Relaxed crystal structures

K6Ti2O7 (P21/c), relaxed in r2SCAN+rVV10:
{"group": "P2_1/c", "cell": {"a": 6.516, "b": 9.221, "c": 11.167, "beta": 123.3}, "sites": [["K", "4e", 0.0884, 0.2051, 0.2167], ["K", "4e", 0.297, 0.5239, 0.0494], ["K", "4e", 0.4433, 0.1554, 0.0665], ["Ti", "4e", 0.192, 0.6445, 0.6354], ["O", "2a", 0, 0, 0], ["O", "4e", -0.0007, 0.6979, 0.073], ["O", "4e", 0.2586, 0.5969, 0.809], ["O", "4e", 0.4706, 0.6724, 0.6401]]}

K2Ti2O5·2H2O (C2/m), relaxed in r2SCAN+rVV10:
{"group": "C2/m", "cell": {"a": 11.605, "b": 3.765, "c": 8.797, "beta": 113.26}, "sites": [["K", "4i", 0.6158, 0, 0.2878], ["Ti", "4i", 0.8635, 0, 0.0616], ["O", "2a", 0, 0, 0], ["O", "4i", 0.6775, 0, 1.0015], ["O", "4i", 0.9324, 0, 0.2749], ["O", "4i", 0.3134, 0, 0.3757], ["H", "8j", 0.8585, 0.2995, 0.3502]]}

Na2Ti2O4(OH)2·H2O (P2), relaxed in r2SCAN+rVV10:
{"group": "P2", "cell": {"a": 3.949, "b": 3.818, "c": 9.446, "beta": 89.53}, "sites": [["Ti", "2e", 0.7484, 0, 0.1173], ["O", "2e", 0.2495, -0.0325, 0.0914], ["O", "2e", 0.7587, 0.4582, 0.1431], ["O", "2e", 0.6983, -0.0638, 0.3317], ["Na", "2e", 0.2622, 0.5041, 0.2705], ["O", "1b", 0, 0.5047, 0.5], ["H", "2e", 0.8609, 0.6696, 0.4403], ["H", "2e", 0.7404, 0.1381, 0.3906]]}

Ti2O4·3H2O (C2), relaxed in r2SCAN+rVV10:
{"group": "C2", "cell": {"a": 10.217, "b": 3.756, "c": 6.405, "beta": 92.49}, "sites": [["Ti", "4c", 0.8665, 0, 0.0443], ["O", "4c", 0.0375, 0.0085, 0.1855], ["O", "4c", 0.8232, 0.4935, 0.0625], ["O", "4c", 0.807, -0.0593, 0.3795], ["O", "2b", 0, 0.4994, 0.5], ["H", "4c", 0.0169, 0.3435, 0.3807], ["H", "4c", 0.881, 0.7957, 0.4397], ["H", "4c", 0.7965, 0.1465, 0.4709]]}

Ti2O3(OH)2·2H2O (Fmm2), relaxed in r2SCAN+rVV10:
{"group": "Fmm2", "cell": {"a": 12.33, "b": 3.729, "c": 11.539}, "sites": [["Ti", "8d", 0.1453, 0, 0.017], ["O", "4a", 0, 0, 1.0369], ["O", "8d", 0.3194, 0, 1.0038], ["O", "8d", 0.1619, 0, 0.1876], ["O", "8d", 0.1255, 0, 0.8388], ["H", "8d", 0.2388, 0, 0.2041], ["H", "16e", 0.1258, 0.2119, 0.7864]]}

Ti2O3F2·4H2O (C2/m), relaxed in r2SCAN+rVV10:
{"group": "C2/m", "cell": {"a": 12.464, "b": 3.683, "c": 8.758, "beta": 115.63}, "sites": [["Ti", "4i", 0.8573, 0, 0.0063], ["O", "2a", 0, 0, 0], ["O", "4i", 0.6873, 0, 1.0176], ["F", "4i", 0.9355, 0, 0.245], ["O", "4i", 0.217, 0, 0.2606], ["O", "4i", 0.8547, 0, 0.4668], ["H", "8j", 0.2589, 0.207, 0.3325], ["H", "4i", 0.9062, 0, 0.4082], ["H", "4i", 0.9037, 0, 0.5884]]}

Ti2O3F2·4H2O (C2/m), relaxed in r2SCAN+rVV10:
{"group": "C2/m", "cell": {"a": 12.255, "b": 3.724, "c": 8.614, "beta": 116.99}, "sites": [["Ti", "4i", 0.8495, 0, -0.0105], ["O", "2a", 0, 0, 0], ["O", "4i", 0.6935, 0, 0.0305], ["O", "4i", 0.9436, 0, 0.256], ["O", "4i", 0.2304, 0, 0.2708], ["F", "4i", 0.8468, 0, 0.4626], ["H", "8j", 0.2684, 0.2128, 0.3479], ["H", "4i", 0.9071, 0, 0.3383], ["H", "4i", 0.0326, 0, 0.3288]]}

Ti2O3F2·4H2O (C2/m), relaxed in r2SCAN+rVV10:
{"group": "C2/m", "cell": {"a": 12.333, "b": 3.707, "c": 7.141, "beta": 102.68}, "sites": [["Ti", "4i", 0.1444, 0, -0.0119], ["O", "2a", 0, 0, 0], ["O", "4i", 0.3219, 0, 0.0106], ["O", "4i", 0.1845, 0, 0.2809], ["O", "4i", 0.8861, 0, 0.3023], ["F", "4i", 0.6021, 0, 0.4463], ["H", "8j", 0.1547, 0.2121, 0.3401], ["H", "8j", 0.8931, 0.2151, 0.3873]]}

Ti2O3(OH)2·2H2O (Cm), relaxed in r2SCAN+rVV10:
{"group": "Cm", "cell": {"a": 12.394, "b": 3.722, "c": 7.821, "beta": 133.95}, "sites": [["Ti", "2a", 0.8697, 0, 0.035], ["Ti", "2a", 0.1701, 0, 0.0542], ["O", "2a", 0.0148, 0, 0.0334], ["O", "2a", 0.3217, 0, 0.0141], ["O", "2a", 0.6986, 0, 0.0394], ["O", "2a", 0.0286, 0, 0.3795], ["O", "2a", 0.3038, 0, 0.4051], ["O", "2a", 0.7153, 0, 0.6637], ["O", "2a", 0.9946, 0, 0.6761], ["H", "2a", 0.9981, 0, 0.4668], ["H", "2a", 0.2337, 0, 0.4225], ["H", "4b", 0.6508, 0.2083, 0.5607], ["H", "4b", 0.9238, 0.2102, 0.593]]}

Ti2O3(OH)2·2H2O (C2/m), relaxed in r2SCAN+rVV10:
{"group": "C2/m", "cell": {"a": 9.334, "b": 3.735, "c": 8.697, "beta": 118.25}, "sites": [["Ti", "4i", 0.8879, 0, 0.1203], ["O", "2a", 0, 0, 0], ["O", "4i", 0.333, 0, 0.0994], ["O", "4i", 0.0966, 0, 0.3289], ["O", "4i", 0.7861, 0, 0.302], ["H", "8j", 0.7199, 0.2075, 0.3038], ["H", "4i", 0.1067, 0, 0.4455]]}

Ti2O3(OH)2·2H2O (C2/m), relaxed in r2SCAN+rVV10:
{"group": "C2/m", "cell": {"a": 9.323, "b": 3.765, "c": 7.409, "beta": 104.44}, "sites": [["Ti", "4i", 0.1917, 0, 0.126], ["O", "2a", 0, 0, 0], ["O", "4i", 0.1237, 0, 0.3548], ["O", "4i", 0.2686, 0, 0.8932], ["O", "4i", 0.4106, 0, 0.3062], ["H", "4i", 0.1922, 0, 0.4763], ["H", "8j", 0.0213, 0.2948, 0.6758]]}

Ti2O3(OH)2·2H2O (P21/m), relaxed in r2SCAN+rVV10:
{"group": "P2_1/m", "cell": {"a": 10.378, "b": 3.767, "c": 9.057, "beta": 134.3}, "sites": [["Ti", "2e", 0.8502, 0.25, 0.8321], ["Ti", "2e", 0.5967, 0.25, 0.9707], ["O", "2e", 0.7112, 0.25, 0.8821], ["O", "2e", 0.0914, 0.25, 0.1279], ["O", "2e", 0.4558, 0.25, 0.05], ["O", "2e", 0.0337, 0.75, 0.2977], ["O", "2e", 0.364, 0.75, 0.4667], ["O", "2e", 0.8282, 0.25, 0.2507], ["O", "2e", 0.652, 0.75, 0.3447], ["H", "4f", 0.9639, 0.5439, 0.279], ["H", "4f", 0.6526, 0.5441, 0.414], ["H", "2e", 0.4831, 0.75, 0.5192], ["H", "2e", 0.8358, 0.25, 0.3635]]}

Ti2O3(OH)2·2H2O (C2/m), relaxed in r2SCAN:
{"group": "C2/m", "cell": {"a": 33.193, "b": 3.745, "c": 8.812, "beta": 133.01}, "sites": [["Ti", "4i", 0.0488, 0, 0.9664], ["Ti", "4i", 0.6207, 0, 0.9521], ["Ti", "4i", 0.7046, 0, 0.8312], ["O", "2a", 0, 0, 0], ["O", "4i", 0.1156, 0, 0.2912], ["O", "4i", 0.0157, 0, 0.335], ["O", "4i", 0.5667, 0, 0.9943], ["O", "4i", 0.1015, 0, 0.9187], ["O", "4i", 0.6874, 0, 0.2389], ["O", "4i", 0.4433, 0, 0.3819], ["O", "4i", 0.6661, 0, 0.9035], ["O", "4i", 0.7778, 0, 0.1314], ["O", "4i", 0.259, 0, 0.3081], ["O", "4i", 0.3655, 0, 0.4623], ["H", "8j", 0.1224, 0.2087, 0.3762], ["H", "8j", 0.9609, 0.2922, 0.4768], ["H", "8j", 0.2363, 0.2044, 0.2823], ["H", "4i", 0.0462, 0, 0.3431], ["H", "4i", 0.6885, 0, 0.3517], ["H", "4i", 0.3942, 0, 0.4595]]}

Ti2O3(OH)2·2H2O (P-1), relaxed in r2SCAN:
{"group": "P-1", "cell": {"a": 10.482, "b": 3.758, "c": 7.974, "alpha": 89.46, "beta": 121.69, "gamma": 90.05}, "sites": [["Ti", "2i", 0.116, 0.7439, 0.1588], ["Ti", "2i", 0.3803, 0.7491, -0.0051], ["O", "2i", 0.2467, 0.7534, 0.0773], ["O", "2i", 0.0688, 0.2485, 0.124], ["O", "2i", 0.4326, 0.249, 0.0203], ["O", "2i", -0.026, 0.7449, 0.2844], ["O", "2i", 0.28, 0.7405, 0.4357], ["O", "2i", 0.5307, 0.7392, 0.338], ["O", "2i", 0.7774, 0.2496, 0.2664], ["H", "2i", 0.9128, 0.5421, 0.2789], ["H", "2i", 0.9158, 0.9516, 0.2811], ["H", "2i", 0.7723, 0.2596, 0.386], ["H", "2i", 0.3405, 0.9519, 0.4997], ["H", "2i", 0.603, 0.5414, 0.4176], ["H", "2i", 0.4467, 0.7176, 0.357]]}

Ti2O3(OH)2·2H2O (Pmn21), relaxed in r2SCAN:
{"group": "Pmn2_1", "cell": {"a": 3.752, "b": 7.922, "c": 8.963}, "sites": [["Ti", "2a", 0, 0.0543, 0.8488], ["Ti", "2a", 0, 0.7397, 0.1429], ["O", "2a", 0, 0.9016, 0.0047], ["O", "2a", 0, 0.8988, 0.3282], ["O", "2a", 0, 0.2443, 0.6954], ["O", "2a", 0, 0.8558, 0.7169], ["O", "2a", 0, 0.2278, 0.0315], ["O", "2a", 0, 0.5674, 0.9899], ["O", "2a", 0, 0.5164, 0.2901], ["H", "4b", 0.2056, 0.1951, 0.0974], ["H", "4b", 0.2042, 0.4888, 0.3552], ["H", "2a", 0, 0.7604, 0.7842], ["H", "2a", 0, 0.4519, 1.029]]}

Ti2O3(OH)2·2H2O (C2/m), relaxed in r2SCAN+rVV10:
{"group": "C2/m", "cell": {"a": 33.077, "b": 3.74, "c": 8.785, "beta": 133.63}, "sites": [["Ti", "4i", 0.0491, 0, 0.9676], ["Ti", "4i", 0.6213, 0, 0.956], ["Ti", "4i", 0.704, 0, 0.8299], ["O", "2a", 0, 0, 0], ["O", "4i", 0.1173, 0, 0.2952], ["O", "4i", 0.0165, 0, 0.3384], ["O", "4i", 0.567, 0, 0.9965], ["O", "4i", 0.102, 0, 0.9211], ["O", "4i", 0.6893, 0, 0.2467], ["O", "4i", 0.4435, 0, 0.3798], ["O", "4i", 0.6668, 0, 0.9073], ["O", "4i", 0.7785, 0, 0.134], ["O", "4i", 0.2604, 0, 0.3122], ["O", "4i", 0.3678, 0, 0.4659], ["H", "8j", 0.1226, 0.2092, 0.3779], ["H", "8j", 0.9611, 0.2911, 0.476], ["H", "8j", 0.2375, 0.2052, 0.2867], ["H", "4i", 0.0476, 0, 0.349], ["H", "4i", 0.6911, 0, 0.3617], ["H", "4i", 0.3967, 0, 0.4633]]}
